Relaxed surfaces of GaCu7 (Fm-3m)

Miller indices refer to the conventional cell with roughly a = 7.2 Å. A slab's termination, or an adsorbate's site, needn't be the most stable one. Unless it was free, the lattice is the bulk crystal's, which may come from another functional.

A (111) slab (14 Cu and 2 Ga atoms), relaxed in RPBE with the first 8 atoms held:
16
Lattice="5.2441 0 0 -2.622 4.5415 0 0 0 20.5627" pbc="T T F"
Cu 0 1.505 5.841
Cu 2.622 1.514 5.847
Cu -1.318 3.789 5.841
Cu 1.318 3.789 5.841
Cu 1.311 0.757 7.961
Cu 3.933 0.757 7.961
Ga 0 3.028 7.961
Cu 2.622 3.028 7.961
Cu 0 0 10.09
Cu 2.622 0.005 10.095
Cu 1.315 2.268 10.095
Cu 3.929 2.268 10.095
Cu 0 1.514 12.202
Cu -1.311 3.784 12.202
Cu 1.311 3.784 12.202
Ga 2.622 1.514 12.376

A (111) slab with H added as an adsorbate (14 Cu, 2 Ga and 1 H atoms), relaxed in RPBE with the first 8 atoms held:
17
Lattice="5.2441 0 0 -2.622 4.5415 0 0 0 20.5627" pbc="T T F"
Cu 0 1.505 5.841
Cu 2.622 1.514 5.847
Cu -1.318 3.789 5.841
Cu 1.318 3.789 5.841
Cu 1.311 0.757 7.961
Cu 3.933 0.757 7.961
Ga 0 3.028 7.961
Cu 2.622 3.028 7.961
Cu 2.622 0.001 10.069
Cu 1.312 2.27 10.069
Cu 3.932 2.27 10.069
Cu 0 0 10.163
Cu 0 1.517 12.271
Ga 2.622 1.514 12.301
Cu -1.308 3.783 12.271
Cu 1.308 3.783 12.271
H 0 3.028 13.147

A (111) slab with H added as an adsorbate (14 Cu, 2 Ga and 1 H atoms), relaxed in RPBE with the first 8 atoms held:
17
Lattice="5.2441 0 0 -2.622 4.5415 0 0 0 20.5627" pbc="T T F"
Cu 0 1.505 5.841
Cu 2.622 1.514 5.847
Cu -1.318 3.789 5.841
Cu 1.318 3.789 5.841
Cu 1.311 0.757 7.961
Cu 3.933 0.757 7.961
Ga 0 3.028 7.961
Cu 2.622 3.028 7.961
Cu 0 0 10.045
Cu 2.622 0.001 10.099
Cu 1.312 2.27 10.099
Cu 3.932 2.27 10.099
Cu 0 1.52 12.242
Cu -1.306 3.782 12.241
Cu 1.306 3.782 12.241
Ga 2.622 1.514 12.323
H 0 0 13.082

A (111) slab with H added as an adsorbate (14 Cu, 2 Ga and 1 H atoms), relaxed in RPBE with the first 8 atoms held:
17
Lattice="5.2441 0 0 -2.622 4.5415 0 0 0 20.5627" pbc="T T F"
Ga 2.622 1.514 5.683
Cu 0 1.514 5.853
Cu -1.311 3.784 5.853
Cu 1.311 3.784 5.853
Cu 0 0 7.961
Cu 2.622 0 7.961
Cu -1.311 2.271 7.961
Cu 1.311 2.271 7.961
Cu 1.308 0.757 10.056
Cu 3.936 0.757 10.056
Cu 2.622 3.034 10.059
Ga 0 3.031 10.184
Cu 2.622 1.516 12.143
Cu 0 1.501 12.258
Cu -1.325 3.795 12.265
Cu 1.325 3.795 12.265
H 0 0.008 13.176

A (111) slab with CH3 added as an adsorbate (1 C, 14 Cu, 2 Ga and 3 H atoms), relaxed in RPBE with the first 8 atoms held:
20
Lattice="5.2441 0 0 -2.622 4.5415 0 0 0 20.5627" pbc="T T F"
Ga 2.622 1.514 5.683
Cu 0 1.514 5.853
Cu -1.311 3.784 5.853
Cu 1.311 3.784 5.853
Cu 0 0 7.961
Cu 2.622 0 7.961
Cu -1.311 2.271 7.961
Cu 1.311 2.271 7.961
Cu 1.295 0.756 10.083
Cu 3.949 0.756 10.083
Ga 0 2.991 10.121
Cu 2.622 3.025 10.064
Cu 2.622 1.521 12.136
Cu -1.322 3.793 12.151
Cu 1.322 3.793 12.151
Cu 0 1.492 12.425
C 0 1.502 14.438
H 0 0.473 14.817
H -0.896 2.024 14.797
H 0.896 2.024 14.797

A (111) slab with CH3 added as an adsorbate (1 C, 14 Cu, 2 Ga and 3 H atoms), relaxed in RPBE with the first 8 atoms held:
20
Lattice="5.2441 0 0 -2.622 4.5415 0 0 0 20.5627" pbc="T T F"
Ga 2.622 1.514 5.683
Cu 0 1.514 5.853
Cu -1.311 3.784 5.853
Cu 1.311 3.784 5.853
Cu 0 0 7.961
Cu 2.622 0 7.961
Cu -1.311 2.271 7.961
Cu 1.311 2.271 7.961
Cu 1.322 0.763 10.032
Cu 3.949 0.778 10.099
Ga -0.005 3.025 10.133
Cu 2.648 3.031 10.099
Cu 1.349 3.806 12.12
Cu 0.06 1.5 12.246
Cu 2.627 1.517 12.219
Cu -1.293 3.843 12.246
C 1.33 0.768 14.005
H 0.451 1.281 14.433
H 2.219 1.281 14.409
H -1.287 4.292 14.433

A (111) slab with CH3 added as an adsorbate (1 C, 14 Cu, 2 Ga and 3 H atoms), relaxed in RPBE with the first 8 atoms held:
20
Lattice="5.2441 0 0 -2.622 4.5415 0 0 0 20.5627" pbc="T T F"
Cu 0 1.505 5.841
Cu 2.622 1.514 5.847
Cu -1.318 3.789 5.841
Cu 1.318 3.789 5.841
Cu 1.311 0.757 7.961
Cu 3.933 0.757 7.961
Ga 0 3.028 7.961
Cu 2.622 3.028 7.961
Cu -1.304 2.274 10.064
Cu 1.304 2.274 10.064
Cu 0 4.533 10.064
Cu 5.244 0 10.209
Ga 2.622 1.513 12.184
Cu 0 1.546 12.285
Cu -1.283 3.767 12.284
Cu 1.282 3.767 12.284
C -0.001 3.025 14.069
H -0.001 2.003 14.483
H -0.886 3.537 14.483
H 0.885 3.536 14.483
